Relaxed crystal structures

Li2SrSiTe4 (I-42m), relaxed in r2SCAN+rVV10:
{"group": "I-42m", "cell": {"a": 7.449, "c": 8.545}, "sites": [["Li", "4d", 0, 0.5, 0.25], ["Sr", "2a", 0, 0, 0], ["Si", "2b", 0, 0, 0.5], ["Te", "8i", 0.1968, 0.1968, 0.3342]]}

LiSrH3 (Pm-3m), relaxed in r2SCAN+rVV10:
{"group": "Pm-3m", "cell": {"a": 3.781}, "sites": [["Sr", "1a", 0, 0, 0], ["Li", "1b", 0.5, 0.5, 0.5], ["H", "3c", 0, 0.5, 0.5]]}

LiSrP (P63/mmc), relaxed in r2SCAN+rVV10:
{"group": "P6_3/mmc", "cell": {"a": 4.362, "c": 8.005}, "sites": [["Sr", "2a", 0, 0, 0], ["Li", "2d", "1/3", "2/3", 0.75], ["P", "2c", "1/3", "2/3", 0.25]]}

Li4SrN2 (I41/amd), relaxed in r2SCAN+rVV10:
{"group": "I4_1/amd", "origin": 1, "cell": {"a": 3.788, "c": 26.791}, "sites": [["Sr", "4a", 0, 0, 0], ["N", "8e", 0, 0, 0.1817], ["Li", "8e", 0, 0, 0.4279], ["Li", "8e", 0, 0, 0.1039]]}

NaLiSr2H6 (Fm-3m), relaxed in r2SCAN+rVV10:
{"group": "Fm-3m", "cell": {"a": 7.849}, "sites": [["Sr", "8c", 0.25, 0.25, 0.25], ["Li", "4a", 0, 0, 0], ["Na", "4b", 0.5, 0.5, 0.5], ["H", "24e", 0.2375, 0, 0]]}

LiSrF3 (Pm-3m), relaxed in r2SCAN+rVV10:
{"group": "Pm-3m", "cell": {"a": 3.795}, "sites": [["Sr", "1a", 0, 0, 0], ["Li", "1b", 0.5, 0.5, 0.5], ["F", "3c", 0, 0.5, 0.5]]}

LiSr2CuH6 (Fm-3m), relaxed in r2SCAN+rVV10:
{"group": "Fm-3m", "cell": {"a": 7.522}, "sites": [["Sr", "8c", 0.25, 0.25, 0.25], ["Li", "4a", 0, 0, 0], ["Cu", "4b", 0.5, 0.5, 0.5], ["H", "24e", 0.2575, 0, 0]]}

LiSr2AgH6 (Fm-3m), relaxed in r2SCAN+rVV10:
{"group": "Fm-3m", "cell": {"a": 7.767}, "sites": [["Sr", "8c", 0.25, 0.25, 0.25], ["Li", "4a", 0, 0, 0], ["Ag", "4b", 0.5, 0.5, 0.5], ["H", "24e", 0.2437, 0, 0]]}

LiSrLaH6 (F-43m), relaxed in r2SCAN:
{"group": "F-43m", "cell": {"a": 7.332}, "sites": [["Li", "4a", 0, 0, 0], ["Sr", "4c", 0.25, 0.25, 0.25], ["La", "4d", 0.75, 0.75, 0.75], ["H", "24f", 0.2471, 0, 0]]}

LiSr2CuH6 (P4/mmm), relaxed in r2SCAN:
{"group": "P4/mmm", "cell": {"a": 3.783, "c": 7.509}, "sites": [["Cu", "1a", 0, 0, 0], ["Li", "1b", 0, 0, 0.5], ["Sr", "2h", 0.5, 0.5, 0.2475], ["H", "2f", 0, 0.5, 0], ["H", "2e", 0, 0.5, 0.5], ["H", "2g", 0, 0, 0.2347]]}

LiSr2CuH6 (Pm-3m), relaxed in r2SCAN+rVV10:
{"group": "Pm-3m", "cell": {"a": 7.519}, "sites": [["Cu", "1a", 0, 0, 0], ["Cu", "3d", 0.5, 0, 0], ["Li", "3c", 0, 0.5, 0.5], ["Li", "1b", 0.5, 0.5, 0.5], ["Sr", "8g", 0.2489, 0.2489, 0.2489], ["H", "6e", 0.2455, 0, 0], ["H", "12h", 0.2389, 0.5, 0], ["H", "6f", 0.2472, 0.5, 0.5]]}

LiSr2CuH6 (Fm-3m), relaxed in r2SCAN+rVV10:
{"group": "Fm-3m", "cell": {"a": 15.04}, "sites": [["Cu", "32f", 0.1268, 0.1268, 0.1268], ["Li", "32f", 0.376, 0.376, 0.376], ["Sr", "4a", 0, 0, 0], ["Sr", "4b", 0.5, 0.5, 0.5], ["Sr", "8c", 0.25, 0.25, 0.25], ["Sr", "24d", 0, 0.25, 0.25], ["Sr", "24e", 0.2465, 0, 0], ["H", "48h", 0, 0.1246, 0.1246], ["H", "48i", 0.5, 0.3743, 0.3743], ["H", "96k", 0.1248, 0.1248, 0.2448]]}

LiSr2CuH6 (I4/m), no spin, relaxed in r2SCAN+rVV10:
{"group": "I4/m", "cell": {"a": 10.661, "c": 15.054}, "sites": [["Cu", "16i", 0.2579, 0.0082, 0.1267], ["Li", "16i", 0.2474, 0.0008, 0.3759], ["Sr", "2a", 0, 0, 0], ["Sr", "2b", 0, 0, 0.5], ["Sr", "4d", 0, 0.5, 0.25], ["Sr", "4c", 0, 0.5, 0], ["Sr", "8f", 0.25, 0.25, 0.25], ["Sr", "4e", 0, 0, 0.2446], ["Sr", "8h", 0.2453, 0.2468, 0], ["H", "8h", 0.251, -0.0014, 0], ["H", "16i", 0.1334, 0.1162, 0.1242], ["H", "8h", 0.7513, 0.5016, 0], ["H", "16i", 0.1256, 0.1261, 0.3742], ["H", "16i", 0.2506, -0.001, 0.2449], ["H", "16i", 0.3749, 0.1207, 0.1253], ["H", "16i", 0.3658, 0.881, 0.1246]]}

LiSr2CuH6 (I4/mmm), relaxed in r2SCAN:
{"group": "I4/mmm", "cell": {"a": 10.69, "c": 7.54}, "sites": [["Cu", "8i", 0.255, 0, 0], ["Li", "8j", 0.2529, 0.5, 0], ["Sr", "4e", 0, 0, 0.2423], ["Sr", "4d", 0, 0.5, 0.25], ["Sr", "8f", 0.25, 0.25, 0.25], ["H", "8h", 0.1246, 0.1246, 0], ["H", "8h", 0.3736, 0.3736, 0], ["H", "16l", 0.3709, 0.1206, 0], ["H", "16n", 0, 0.2496, 0.2387]]}

LiSrGaF6 (P-31c), relaxed in r2SCAN+rVV10:
{"group": "P-31c", "cell": {"a": 5.109, "c": 10.357}, "sites": [["Sr", "2b", 0, 0, 0], ["Li", "2c", "1/3", "2/3", 0.25], ["Ga", "2d", "2/3", "1/3", 0.25], ["F", "12i", 0.3787, 0.0159, 0.1457]]}

LiSr2CuH6 (Pm-3m), relaxed in r2SCAN:
{"group": "Pm-3m", "cell": {"a": 7.547}, "sites": [["Cu", "1a", 0, 0, 0], ["Cu", "3d", 0.5, 0, 0], ["Li", "3c", 0, 0.5, 0.5], ["Li", "1b", 0.5, 0.5, 0.5], ["Sr", "8g", 0.2488, 0.2488, 0.2488], ["H", "6e", 0.2453, 0, 0], ["H", "12h", 0.2386, 0.5, 0], ["H", "6f", 0.2472, 0.5, 0.5]]}
